Relaxed point defects in InGaO3 (P63/mmc)

Each is one defect in a periodic cell, named by the atoms that it adds and removes. Nearby atoms may have rearranged, and its site needn't be the most stable one. Unless it was free, the lattice is the bulk crystal's, which may come from another functional.

One interstitial Ga atom (Ga19In18O54, charge +2, atomic moments summing to 0.9 μB), loosely relaxed in r2SCAN:
91
Lattice="9.9626 0 0 4.9813 8.6278 0 0 0 12.0453" pbc="T T T"
In 3.346 0.013 0.021
In 8.296 2.894 0.022
In 3.327 5.738 0.023
In 6.632 0.013 0.065
In 1.683 2.894 0.064
In 6.655 5.738 0.066
O 3.32 1.905 1.071
O 6.668 1.925 1.072
O 4.979 4.812 1.072
O 8.34 4.802 1.057
O 11.61 4.823 1.056
O 9.958 7.644 1.055
O 9.961 1.896 1.19
O 6.629 7.697 1.189
O 13.323 7.682 1.186
Ga 0.011 0.008 1.314
O 3.352 0.001 3.047
O 6.618 0.002 3.003
Ga 3.333 1.924 3.04
Ga 6.64 1.925 3.04
O 1.678 2.904 3.006
O 4.986 2.878 3.035
O 8.294 2.902 3.049
Ga 4.986 4.788 3.04
Ga 8.317 4.8 3.021
Ga 11.619 4.803 3.019
O 3.311 5.732 3.044
O 6.661 5.731 3.006
Ga 9.966 7.661 3.019
O 0.005 0.004 3.149
O 9.967 5.754 3.053
Ga 9.97 2.07 3.187
Ga 6.775 7.595 3.186
Ga 13.157 7.599 3.184
O 3.3 1.918 4.974
O 6.666 1.899 4.973
O 9.981 1.942 5.045
O 4.999 4.824 4.972
O 8.298 4.805 4.979
O 11.63 4.786 4.978
O 6.661 7.656 5.044
O 9.981 7.68 4.977
O 13.268 7.673 5.042
In 0.009 0.005 6.036
In 3.367 0.006 6.046
In 4.99 2.882 5.955
In 8.292 2.914 6.044
In 3.31 5.726 6.044
In 9.971 5.758 5.979
In 6.612 0.003 6.088
In 1.686 2.916 6.089
In 6.671 5.726 6.088
O 1.679 0.959 7.041
O 8.312 0.977 7.039
O 4.98 6.71 7.039
O 4.98 1.014 7.082
O 3.379 3.828 7.082
O 6.615 3.806 7.082
O 9.961 3.877 7.089
O 8.348 6.711 7.089
O 11.608 6.69 7.089
O 0.01 0.007 8.939
Ga 1.799 1.037 8.911
Ga 8.186 1.043 8.908
O 6.681 5.735 8.947
Ga 4.989 6.569 8.908
O 11.598 8.623 8.949
Ga 4.992 0.976 9.043
O 8.307 2.922 8.988
O 11.642 2.921 8.951
Ga 3.34 3.838 9.043
Ga 6.645 3.837 9.043
Ga 9.973 3.852 9.033
O 13.263 5.735 8.989
Ga 8.32 6.714 9.033
Ga 11.627 6.713 9.034
O 8.35 8.622 8.991
O 4.993 2.884 9.108
O 9.973 5.76 9.185
O 8.162 1.041 10.875
O 1.804 1.054 10.878
O 5.001 6.545 10.875
In 0.004 0.001 10.982
O 5 0.948 11.004
O 3.31 3.841 11.004
O 9.982 3.757 11.015
O 6.663 3.859 11.003
O 8.233 6.749 11.015
O 11.701 6.768 11.015
In 4.99 2.882 12.001
In 9.971 5.758 11.968

One interstitial In atom (Ga18In19O54, charge +3), loosely relaxed in r2SCAN:
91
Lattice="9.9626 0 0 4.9813 8.6278 0 0 0 12.0453" pbc="T T T"
In 5.007 2.891 0.037
In 6.63 0.008 0.065
In 3.321 5.738 0.062
In 9.942 5.741 0.103
O 3.34 1.925 1.031
O 11.624 4.686 1.022
O 6.634 7.612 1.048
O 9.867 7.724 1.022
O 13.353 7.708 1.021
O 6.646 1.923 1.086
O 9.909 1.949 1.058
O 4.986 4.793 1.086
O 8.264 4.77 1.086
In 1.646 0.95 1.555
O 9.961 5.75 2.9
O 13.256 5.751 2.946
O 11.608 8.604 2.942
O 0.093 0.053 3.009
O 3.198 0.056 3.021
Ga 6.623 1.892 3.038
O 1.651 2.744 3.022
O 5.007 2.891 3.003
Ga 4.95 4.791 3.038
Ga 8.302 4.795 3.038
Ga 11.61 4.764 2.973
Ga 9.93 7.672 2.973
Ga 13.288 7.672 2.971
O 8.236 2.896 3.072
O 6.625 5.689 3.062
Ga 3.444 1.988 3.221
Ga 9.81 1.993 3.208
Ga 6.628 7.501 3.216
O 11.599 4.748 4.902
O 9.91 7.674 4.901
O 13.314 7.689 4.901
O 6.612 1.895 4.987
O 4.95 4.78 4.989
O 8.321 4.808 4.987
O 3.336 1.926 5.073
O 9.937 1.914 5.063
O 6.624 7.647 5.069
In 11.609 2.887 6.049
In 9.966 5.756 6.026
In 13.257 5.754 5.983
In 11.61 8.606 5.985
In 4.986 2.878 6.136
In 8.275 2.881 6.075
In 6.632 5.727 6.086
In 8.305 8.611 6.05
In 14.917 8.614 6.067
O 11.623 6.712 7.015
O 4.962 0.905 7.082
O 8.293 0.928 7.077
O 1.654 0.956 7.121
O 3.265 3.846 7.08
O 6.649 3.837 7.084
O 9.982 3.829 7.081
O 4.946 6.72 7.078
O 8.307 6.734 7.083
O 4.984 2.879 8.927
Ga 1.65 0.955 9.016
Ga 5.02 0.97 8.998
Ga 8.25 0.971 8.994
O 8.293 2.877 8.985
Ga 6.64 3.834 9.043
Ga 3.349 3.863 8.997
Ga 9.923 3.864 8.998
O 6.637 5.745 8.978
O 9.984 5.766 8.971
O 13.25 5.763 9.004
Ga 4.964 6.659 8.995
Ga 8.307 6.664 8.999
Ga 11.617 6.709 9.033
O 11.617 8.596 9.002
O 11.617 2.876 9.204
O 8.297 8.626 9.206
O 14.931 8.621 9.186
O 5.079 1.035 10.946
O 8.193 1.017 10.949
O 3.435 3.879 10.947
O 4.977 6.582 10.947
O 6.623 3.825 10.977
O 9.849 3.9 10.952
O 8.3 6.579 10.952
O 11.606 6.703 11.046
O 1.641 0.951 11.093
In 11.619 3.05 11.63
In 8.45 8.539 11.627
In 14.778 8.528 11.634
In 8.261 2.891 12.038
In 6.634 5.709 12.042

One interstitial In atom (Ga18In19O54, charge +1), loosely relaxed in r2SCAN:
91
Lattice="9.9626 0 0 4.9813 8.6278 0 0 0 12.0453" pbc="T T T"
In 6.63 0.007 0.064
In 5.01 2.892 0.056
In 3.32 5.736 0.055
In 9.944 5.741 0.138
O 11.635 4.69 1.02
O 9.873 7.733 1.019
O 13.343 7.7 1.015
O 3.356 1.939 1.054
O 6.66 1.924 1.087
O 9.895 1.984 1.064
O 4.99 4.805 1.088
O 8.251 4.76 1.089
O 6.653 7.585 1.054
In 1.64 0.95 1.551
O 9.967 5.754 2.87
O 11.61 8.603 2.949
O 0.07 0.042 3.006
O 3.226 0.045 3.046
Ga 6.624 1.888 3.041
O 1.654 2.774 3.046
O 5.024 2.9 3.003
Ga 4.949 4.792 3.042
Ga 8.308 4.799 3.04
Ga 11.614 4.764 2.983
O 13.257 5.752 2.96
Ga 9.932 7.675 2.983
Ga 13.29 7.672 2.977
O 8.222 2.906 3.121
O 6.627 5.673 3.102
Ga 3.45 1.992 3.202
Ga 9.807 1.998 3.184
Ga 6.631 7.497 3.188
O 11.587 4.77 4.92
O 9.926 7.652 4.92
O 13.306 7.684 4.92
O 6.597 1.887 4.999
O 4.941 4.77 4.999
O 8.342 4.822 4.993
O 3.347 1.933 5.068
O 9.94 1.905 5.051
O 6.617 7.65 5.054
In 8.274 2.88 6.036
In 11.608 2.887 6.026
In 13.254 5.754 5.99
In 8.303 8.612 6.024
In 11.61 8.602 5.999
In 6.631 5.727 6.053
In 9.967 5.756 6.075
In 14.916 8.614 6.061
In 4.983 2.876 6.154
O 11.634 6.716 7.039
O 4.953 0.897 7.084
O 8.295 0.941 7.076
O 1.656 0.958 7.113
O 3.254 3.846 7.082
O 6.664 3.842 7.077
O 9.973 3.805 7.079
O 4.954 6.715 7.076
O 8.284 6.741 7.082
O 4.985 2.88 8.899
O 9.978 5.763 8.923
Ga 1.65 0.955 9.01
Ga 5.016 0.968 8.999
Ga 8.251 0.971 8.991
O 8.29 2.877 9.007
Ga 6.64 3.833 9.033
Ga 3.345 3.862 8.998
Ga 9.921 3.862 8.996
O 6.635 5.74 8.99
O 13.251 5.761 9.003
Ga 4.964 6.659 8.991
Ga 8.303 6.663 8.999
Ga 11.616 6.709 9.045
O 11.616 8.599 8.996
O 11.613 2.879 9.2
O 8.297 8.621 9.205
O 14.926 8.617 9.176
O 5.08 1.043 10.942
O 8.187 1.011 10.941
O 3.443 3.875 10.941
O 9.85 3.924 10.945
O 4.974 6.577 10.939
O 8.317 6.565 10.946
O 6.611 3.819 10.968
O 11.595 6.697 11.033
O 1.639 0.951 11.079
In 11.615 3.052 11.633
In 8.446 8.535 11.63
In 14.777 8.526 11.639
In 8.26 2.893 12.013
In 6.635 5.703 12.027

One interstitial In atom (Ga18In19O54, charge +2, atomic moments summing to 0.8 μB), loosely relaxed in r2SCAN:
91
Lattice="9.9626 0 0 4.9813 8.6278 0 0 0 12.0453" pbc="T T T"
In 6.629 0.008 0.064
In 5.011 2.893 0.058
In 3.321 5.737 0.053
In 9.943 5.741 0.137
O 3.347 1.932 1.043
O 11.636 4.686 1.021
O 9.87 7.734 1.022
O 13.346 7.702 1.018
O 6.659 1.923 1.087
O 9.899 1.968 1.063
O 4.987 4.805 1.087
O 8.252 4.76 1.088
O 6.648 7.594 1.058
In 1.642 0.95 1.548
O 9.964 5.752 2.867
O 11.61 8.603 2.948
O 0.083 0.047 3.002
O 3.213 0.052 3.036
Ga 6.624 1.89 3.04
O 1.653 2.758 3.033
O 5.016 2.895 2.993
Ga 4.95 4.792 3.04
Ga 8.304 4.796 3.039
Ga 11.612 4.762 2.978
O 13.257 5.752 2.961
Ga 9.93 7.675 2.979
Ga 13.289 7.672 2.974
O 8.23 2.901 3.11
O 6.626 5.68 3.092
Ga 3.448 1.991 3.211
Ga 9.81 1.993 3.192
Ga 6.63 7.5 3.197
O 11.587 4.76 4.91
O 9.918 7.657 4.91
O 13.311 7.69 4.91
O 6.597 1.891 4.994
O 4.945 4.769 4.995
O 8.337 4.82 4.99
O 3.344 1.933 5.072
O 9.94 1.906 5.054
O 6.619 7.651 5.059
In 8.274 2.881 6.043
In 11.608 2.886 6.035
In 13.256 5.754 5.978
In 8.303 8.612 6.031
In 11.61 8.604 5.991
In 6.631 5.727 6.062
In 9.966 5.755 6.064
In 14.917 8.614 6.068
In 4.983 2.878 6.158
O 11.634 6.715 7.027
O 4.955 0.895 7.083
O 8.292 0.938 7.076
O 1.656 0.957 7.115
O 6.664 3.842 7.078
O 9.976 3.809 7.08
O 3.253 3.85 7.081
O 4.949 6.715 7.076
O 8.29 6.741 7.082
O 4.984 2.879 8.897
O 9.98 5.764 8.934
Ga 1.649 0.954 9.01
Ga 5.017 0.969 8.999
Ga 8.249 0.972 8.991
O 8.292 2.877 9.007
Ga 6.64 3.834 9.037
Ga 3.346 3.863 8.998
Ga 9.922 3.862 8.997
O 6.636 5.743 8.99
O 13.25 5.762 9.011
Ga 4.964 6.659 8.992
Ga 8.304 6.664 8.999
Ga 11.616 6.709 9.041
O 11.615 8.597 9.001
O 11.615 2.874 9.206
O 8.295 8.624 9.21
O 14.93 8.621 9.176
O 5.079 1.045 10.944
O 8.189 1.011 10.944
O 3.444 3.874 10.943
O 9.853 3.918 10.949
O 4.977 6.583 10.942
O 8.314 6.571 10.95
O 6.612 3.821 10.971
O 11.596 6.699 11.041
O 1.636 0.948 11.096
In 11.62 3.053 11.628
In 8.451 8.538 11.626
In 14.772 8.525 11.637
In 8.261 2.892 12.016
In 6.635 5.707 12.029

O in place of one Ga atom (Ga17In18O55, charge +1, atomic moments summing to 1.7 μB), loosely relaxed in r2SCAN:
90
Lattice="9.9626 0 0 4.9813 8.6278 0 0 0 12.0453" pbc="T T T"
In 3.316 0.002 0.13
In 8.246 2.929 0.244
In 3.334 5.771 0.167
O 6.532 1.865 1.032
O 8.326 4.93 1.034
O 10.007 7.631 1.044
O 3.311 1.985 1.051
O 5.019 4.756 1.067
O 11.564 4.757 1.054
O 6.553 7.699 1.058
O 13.331 7.756 1.056
O 10.233 1.993 1.193
O 10.401 2.061 2.583
O 8.122 2.972 2.712
O 13.254 5.746 2.874
O 8.3 8.596 2.874
Ga 3.384 1.842 2.984
Ga 6.642 1.91 3.022
O 11.544 2.805 2.975
Ga 4.979 4.797 3.017
Ga 8.266 4.792 3.022
Ga 11.57 4.88 2.98
O 6.633 5.749 3.034
Ga 6.628 7.643 3.031
Ga 9.968 7.672 3.004
Ga 13.268 7.671 3.022
O 11.616 8.626 3.023
O 4.967 2.864 3.094
O 9.923 5.767 3.097
O 4.969 8.399 3.345
O 3.26 1.884 4.92
O 11.651 4.73 4.909
O 6.687 1.92 4.981
O 8.283 4.714 4.988
O 4.933 4.834 4.962
O 6.78 7.64 5.005
O 13.158 7.564 4.999
O 9.929 7.707 4.966
O 9.888 1.975 5.111
In 4.967 8.554 5.795
In 4.974 2.875 5.891
In 9.95 5.742 5.914
In 1.674 2.878 6.044
In 6.649 5.739 6.02
In 11.603 8.623 6.024
In 13.265 5.741 6.141
In 8.246 2.885 6.217
In 8.306 8.613 6.15
O 8.333 0.889 7.078
O 1.583 0.969 7.056
O 4.995 1.005 7.077
O 3.338 3.78 7.063
O 6.556 3.849 7.096
O 10.006 3.868 7.099
O 8.341 6.646 7.106
O 11.538 6.69 7.094
O 5.014 6.754 7.053
O 3.302 0.015 8.924
O 8.294 2.878 8.921
O 3.324 5.758 8.895
Ga 1.647 0.963 9.01
Ga 4.977 0.967 9.036
Ga 8.314 0.967 9.046
Ga 3.346 3.85 9.007
O 6.639 5.753 9.047
Ga 4.986 6.704 9.004
Ga 8.295 6.711 9.042
Ga 11.626 6.709 9.044
O 6.661 0.014 9.083
O 1.676 2.89 9.093
O 4.984 2.879 9.11
Ga 6.632 3.845 9.063
Ga 9.954 3.829 9.059
O 14.94 8.624 9.147
O 9.964 5.737 9.184
O 4.929 0.923 10.983
O 1.678 0.972 10.999
O 9.904 3.749 11.04
O 6.694 3.836 11.009
O 3.365 3.937 10.966
O 4.943 6.64 10.97
O 11.697 6.7 11.003
O 8.266 6.791 10.985
O 8.354 1.077 11.07
In 1.747 2.937 11.847
In 9.955 5.77 11.928
In 4.99 8.566 11.875
In 6.644 0.004 12.014
In 4.989 2.881 11.956
In 6.635 5.772 12.028

O in place of one Ga atom (Ga17In18O55, charge -1), loosely relaxed in r2SCAN:
90
Lattice="9.9626 0 0 4.9813 8.6278 0 0 0 12.0453" pbc="T T T"
In 11.567 2.843 0.005
In 9.947 5.738 0.047
In 4.974 2.875 0.066
In 14.914 8.622 0.315
O 9.923 1.98 0.947
O 6.652 1.912 1.049
O 8.284 4.749 1.033
O 4.953 4.819 1.046
O 6.779 7.632 1.017
O 13.114 7.574 1.015
O 9.932 7.686 1.041
O 3.291 1.897 1.084
O 11.62 4.761 1.081
O 4.939 8.295 2.709
Ga 3.364 1.87 3.036
Ga 6.646 1.915 2.998
O 4.962 2.874 2.974
Ga 4.978 4.801 2.995
Ga 8.267 4.777 2.989
Ga 11.55 4.836 3.037
O 6.638 5.748 3.003
O 9.921 5.766 2.967
Ga 6.615 7.649 2.993
Ga 13.244 7.629 2.99
Ga 9.954 7.672 3.014
O 11.603 8.616 3.014
O 1.685 2.879 3.109
O 13.231 5.701 3.079
O 8.296 8.608 3.093
O 8.1 2.984 3.327
O 10.584 1.937 3.459
O 10.227 1.999 4.862
O 6.52 1.836 4.988
O 3.314 1.957 5.003
O 4.997 4.785 4.955
O 11.582 4.787 5.005
O 8.33 4.958 4.99
O 9.984 7.648 4.993
O 6.593 7.703 4.97
O 13.304 7.718 4.967
In 8.271 2.918 5.681
In 3.333 5.773 5.926
In 3.318 0.007 5.955
In 6.632 5.771 6.035
In 6.65 0.005 6.061
In 4.994 2.885 6.067
In 9.955 5.765 6.119
In 4.994 8.609 6.09
In 1.734 2.927 6.208
O 8.365 1.079 6.971
O 6.692 3.831 7.037
O 9.896 3.759 7.019
O 4.942 0.95 7.086
O 1.675 0.957 7.091
O 3.382 3.922 7.105
O 4.957 6.684 7.095
O 11.683 6.706 7.071
O 8.257 6.772 7.086
O 6.656 0.015 8.938
O 9.95 0.006 8.942
O 1.673 2.895 8.944
O 9.958 5.752 8.87
Ga 4.976 0.966 9.016
Ga 8.315 0.975 9.019
O 4.986 2.887 8.991
Ga 6.648 3.833 9.004
Ga 9.943 3.834 8.994
O 6.625 5.751 9.036
Ga 8.295 6.718 9.02
Ga 11.623 6.711 9.016
O 3.323 0.006 9.068
Ga 1.654 0.954 9.063
O 8.293 2.875 9.079
Ga 3.338 3.85 9.067
O 3.327 5.76 9.117
Ga 4.975 6.729 9.075
O 9.982 3.902 10.924
O 11.545 6.694 10.946
O 1.644 0.945 10.977
O 8.282 0.894 10.964
O 4.986 0.989 10.97
O 3.304 3.792 11.009
O 6.61 3.824 10.982
O 8.336 6.673 10.951
O 4.981 6.775 11.038
In 3.319 0.002 11.964
In 6.618 -0.001 12.012
In 8.317 2.845 11.969
In 6.645 5.747 12.018
In 13.25 5.741 11.978

O in place of one Ga atom (Ga17In18O55, charge -3), loosely relaxed in r2SCAN:
90
Lattice="9.9626 0 0 4.9813 8.6278 0 0 0 12.0453" pbc="T T T"
In 3.326 0.035 0.079
In 13.268 5.772 0.131
In 8.315 2.876 0.34
O 10.051 1.891 0.911
O 6.51 1.852 1.018
O 3.316 1.984 1.03
O 11.547 4.754 1
O 8.334 4.932 0.996
O 9.994 7.646 1.015
O 13.205 7.748 1.042
O 5.019 4.835 1.061
O 6.662 7.695 1.051
O 8.109 2.976 2.708
O 3.401 0.045 2.918
O 13.164 5.667 2.868
O 6.567 0.038 3.041
Ga 3.324 1.972 3.004
Ga 6.628 1.977 3.021
O 4.976 2.937 3.032
Ga 8.33 4.743 3.033
Ga 11.563 4.707 2.987
Ga 4.996 4.88 3.011
O 6.746 5.719 3.049
O 9.959 5.75 3.03
Ga 13.065 7.568 2.988
Ga 6.78 7.67 3.018
Ga 9.953 7.659 3.012
O 4.913 7.445 3.078
O 0.246 0.296 3.334
O 1.821 2.944 3.274
O 3.419 1.834 5.001
O 6.662 1.973 4.986
O 8.328 4.759 5.016
O 4.939 4.863 4.951
O 11.631 4.929 5.007
O 6.805 7.661 4.992
O 9.938 7.683 4.995
O 13.173 7.67 4.959
O 9.852 2.049 5.145
In 11.625 2.898 5.746
In 9.977 0.071 5.751
In 6.632 0.044 6.004
In 4.985 2.914 5.974
In 6.652 5.774 5.956
In 9.964 5.77 6.032
In 13.274 5.805 6.105
In 3.339 0.019 6.166
In 8.315 2.901 6.206
O 3.312 3.83 7.044
O 5.01 6.808 7.025
O 8.266 0.898 7.118
O 1.648 0.998 7.054
O 5.039 1.015 7.105
O 6.585 3.899 7.092
O 10.034 3.935 7.144
O 8.3 6.674 7.112
O 11.6 6.773 7.119
O 3.341 0.018 8.907
O 8.283 2.908 8.906
O 3.349 5.781 8.948
Ga 1.668 0.987 8.981
Ga 4.981 0.982 9.036
Ga 8.295 0.982 9.044
Ga 3.324 3.859 9.003
Ga 9.971 3.872 9.038
Ga 8.298 6.739 9.038
Ga 11.633 6.739 9.041
Ga 4.984 6.768 9.008
O 6.621 0.014 9.114
O 9.968 0.033 9.078
O 1.687 2.903 9.094
O 4.981 2.905 9.065
Ga 6.639 3.861 9.073
O 6.618 5.782 9.073
O 9.969 5.819 9.105
O 1.745 0.921 10.921
O 9.897 3.851 10.942
O 4.918 0.975 10.963
O 8.269 1.023 10.97
O 6.678 3.838 11.021
O 3.334 3.91 10.982
O 4.943 6.741 11.005
O 11.681 6.696 10.981
O 8.283 6.794 10.959
In 6.623 0.027 11.946
In 9.958 5.76 11.943
In 9.961 0.045 12.025
In 4.972 2.911 12.009
In 11.593 2.869 11.952
In 6.651 5.793 12.014

O in place of one Ga atom (Ga17In18O55, charge +2, atomic moments summing to 2.6 μB), loosely relaxed in r2SCAN:
90
Lattice="9.9626 0 0 4.9813 8.6278 0 0 0 12.0453" pbc="T T T"
In 3.322 0.007 0.058
In 8.247 2.928 0.148
In 3.329 5.766 0.086
O 11.587 4.758 1.041
O 8.307 4.874 1.044
O 9.984 7.657 1.043
O 6.589 1.879 1.052
O 3.295 1.96 1.057
O 5 4.789 1.074
O 6.575 7.705 1.065
O 13.315 7.736 1.06
O 10.228 2.036 1.234
O 10.453 2.059 2.593
O 8.195 2.923 2.786
O 13.234 5.721 2.939
Ga 3.398 1.842 2.99
Ga 6.647 1.908 3.04
O 11.561 2.829 2.962
O 4.98 2.862 3.044
Ga 4.975 4.788 3.015
Ga 8.285 4.771 3.034
Ga 11.558 4.865 2.98
O 6.652 5.724 3.041
O 9.92 5.761 3.033
Ga 6.693 7.596 3.021
Ga 13.185 7.613 3.011
Ga 9.954 7.659 3.003
O 8.305 8.591 2.951
O 11.591 8.618 3.033
O 4.953 8.338 3.065
O 3.27 1.908 4.918
O 11.619 4.75 4.913
O 6.669 1.924 4.984
O 8.298 4.742 4.987
O 4.946 4.812 4.952
O 13.275 7.649 4.966
O 6.638 7.696 4.969
O 9.933 7.675 4.963
O 9.896 1.922 5.085
In 4.971 2.875 5.97
In 11.619 2.883 6.033
In 6.635 5.746 5.996
In 9.949 5.747 5.986
In 13.268 5.744 6.048
In 11.607 8.627 6.005
In 8.261 2.888 6.149
In 8.294 8.626 6.058
In 14.922 8.598 6.054
O 8.29 0.92 7.108
O 1.629 0.975 7.085
O 4.977 0.971 7.069
O 3.315 3.81 7.053
O 6.585 3.856 7.085
O 9.99 3.856 7.101
O 4.99 6.707 7.073
O 8.298 6.695 7.076
O 11.59 6.71 7.065
O 3.304 0.016 9.003
Ga 1.655 0.968 9.044
Ga 4.977 0.97 9.031
O 8.296 2.883 8.979
Ga 3.345 3.853 9.001
O 13.277 5.758 8.969
Ga 4.979 6.695 9.018
Ga 8.292 6.717 9.03
Ga 11.63 6.712 9.033
O 6.658 0.014 9.102
Ga 8.309 0.979 9.068
O 1.674 2.893 9.108
O 4.982 2.878 9.053
Ga 6.633 3.842 9.05
Ga 9.952 3.836 9.06
O 6.643 5.754 9.063
O 9.962 5.752 9.111
O 14.941 8.626 9.104
O 1.652 0.974 11.021
O 4.948 0.958 10.991
O 6.661 3.829 11.007
O 9.914 3.772 11.039
O 3.396 3.913 10.967
O 4.955 6.662 10.979
O 11.666 6.704 11.005
O 8.278 6.762 10.995
O 8.366 1.057 11.076
In 1.757 2.947 11.848
In 4.987 8.565 11.918
In 6.636 0.008 12.011
In 4.992 2.884 12.025
In 6.634 5.759 12.022
In 9.955 5.768 11.987

O in place of one Ga atom (Ga17In18O55, charge -2, atomic moments summing to 0.9 μB), loosely relaxed in r2SCAN:
90
Lattice="9.9626 0 0 4.9813 8.6278 0 0 0 12.0453" pbc="T T T"
In 3.317 0.009 0.087
In 13.279 5.76 0.108
In 8.293 2.881 0.329
O 10.046 1.892 0.845
O 6.515 1.817 1.023
O 3.283 1.955 1.041
O 11.595 4.777 1.041
O 8.31 4.945 1.027
O 10.001 7.655 1.033
O 5.01 4.795 1.06
O 6.622 7.648 1.054
O 13.253 7.727 1.055
O 8.087 2.984 2.705
O 10.339 0.994 2.92
O 13.279 5.77 2.932
O 8.341 8.622 2.92
Ga 3.289 1.934 3.006
Ga 6.625 1.952 3.015
O 4.961 2.874 3.027
Ga 4.973 4.779 3.016
Ga 8.315 4.754 3.018
Ga 11.617 4.799 3.01
O 9.957 5.759 3.024
Ga 6.766 7.593 3.01
Ga 13.153 7.642 3.012
Ga 9.957 7.656 3.016
O 6.591 0.016 3.08
O 6.652 5.719 3.08
O 4.986 8.295 3.056
O 1.883 3.039 3.312
O 3.407 1.798 4.996
O 6.663 1.952 4.984
O 4.934 4.809 4.97
O 8.321 4.759 4.983
O 11.622 4.963 5.005
O 6.687 7.694 4.969
O 9.922 7.67 4.993
O 13.274 7.657 4.975
O 9.864 1.898 5.14
In 11.61 2.887 5.69
In 6.641 5.748 5.937
In 6.635 0.016 5.969
In 9.961 0.029 6.046
In 4.977 2.876 6.012
In 8.318 2.873 6.142
In 9.953 5.76 6.054
In 13.271 5.768 6.119
In 8.306 8.626 6.148
O 3.278 3.791 7.041
O 8.236 0.891 7.141
O 1.665 0.988 7.088
O 5.039 0.979 7.102
O 6.611 3.874 7.086
O 10.024 3.881 7.102
O 5.02 6.73 7.072
O 8.264 6.664 7.089
O 11.607 6.773 7.109
O 8.297 2.89 8.936
O 3.329 5.753 8.946
O 8.324 8.62 8.915
Ga 1.675 0.965 9.002
Ga 4.976 0.965 9.037
O 4.98 2.894 9.047
Ga 3.31 3.833 9
Ga 9.963 3.851 9.031
O 9.962 5.787 9.049
Ga 4.98 6.717 9.032
Ga 8.299 6.72 9.039
Ga 11.623 6.723 9.038
O 9.958 0.001 9.062
Ga 8.281 0.969 9.064
O 11.627 2.885 9.123
Ga 6.648 3.836 9.064
O 6.632 5.754 9.103
O 11.596 8.625 9.138
O 1.742 0.893 10.927
O 4.908 0.964 10.969
O 8.267 1.005 10.98
O 6.678 3.802 11.026
O 3.336 3.886 10.979
O 9.898 3.873 10.963
O 4.938 6.708 10.995
O 11.669 6.676 10.984
O 8.3 6.772 10.969
In 6.624 0.004 11.938
In 11.604 2.881 11.928
In 9.96 0.028 11.964
In 4.963 2.878 12.027
In 6.645 5.761 11.979
In 9.964 5.757 11.993

O in place of one In atom (Ga18In17O55, charge +1, atomic moments summing to 1.7 μB), loosely relaxed in r2SCAN:
90
Lattice="9.9626 0 0 4.9813 8.6278 0 0 0 12.0453" pbc="T T T"
In 8.328 2.833 0.031
In 11.572 2.835 0.037
O 4.971 8.311 0.499
O 8.279 4.827 1.033
O 11.627 4.824 1.036
O 6.133 7.735 1.021
O 9.96 7.681 1.019
O 13.792 7.727 1.02
O 3.336 1.912 1.06
O 6.599 1.91 1.063
O 4.97 4.71 1.066
O 9.949 2.013 1.151
O 8.192 8.554 2.842
O 6.613 5.83 2.922
O 13.284 5.83 2.917
O 11.708 8.558 2.855
Ga 3.29 1.891 2.994
Ga 6.648 1.895 2.993
O 8.263 2.914 3.013
O 11.634 2.906 3.012
Ga 4.968 4.804 2.998
Ga 8.267 4.826 2.986
Ga 11.633 4.819 2.988
O 9.952 5.749 3.031
Ga 9.953 7.658 2.966
Ga 9.945 1.985 3.063
O 4.966 2.855 3.126
O 9.944 0.045 3.209
Ga 6.573 7.683 3.204
Ga 13.318 7.679 3.217
O 3.259 1.838 4.945
O 6.684 1.842 4.948
O 8.242 4.817 4.946
O 11.668 4.815 4.946
O 4.969 4.867 4.949
O 9.954 7.751 4.901
O 9.95 1.976 5.008
O 6.647 7.656 5.081
O 13.256 7.652 5.091
In 4.973 2.869 5.853
In 9.955 5.774 5.884
In 9.954 0.026 6.047
In 3.324 0.002 6.115
In 6.623 0.004 6.121
In 8.293 2.901 6.064
In 11.613 2.899 6.055
In 6.641 5.738 6.124
In 13.268 5.738 6.137
O 3.361 3.782 7.04
O 6.585 3.788 7.04
O 1.624 0.962 7.114
O 4.973 1.017 7.06
O 8.328 0.959 7.122
O 9.958 3.927 7.061
O 4.978 6.736 7.136
O 8.366 6.697 7.073
O 11.542 6.696 7.074
O 13.216 5.72 8.946
Ga 4.975 0.973 9.012
O 8.319 2.905 8.95
O 11.598 2.902 8.953
Ga 3.307 3.809 9.012
Ga 6.648 3.812 9.012
Ga 9.957 3.867 9.022
O 6.7 5.722 8.955
Ga 8.305 6.721 9.035
Ga 11.607 6.72 9.035
O 8.313 8.619 8.977
O 11.6 8.618 8.981
Ga 1.671 0.981 9.057
Ga 8.285 0.982 9.072
O 4.978 2.882 9.077
Ga 4.978 6.644 9.06
O 4.985 8.61 9.128
O 9.955 5.792 9.201
O 1.79 1.037 10.943
O 8.164 1.037 10.948
O 4.974 6.361 10.889
O 4.966 0.932 10.961
O 3.266 3.767 10.97
O 6.676 3.772 10.97
O 9.956 3.825 10.993
O 8.21 6.766 11.057
O 11.702 6.759 11.055
In 3.3 0.039 12.025
In 6.647 0.045 12.005
In 4.973 2.85 11.957
In 3.342 5.662 11.984
In 6.603 5.666 11.985
In 9.953 5.755 11.985
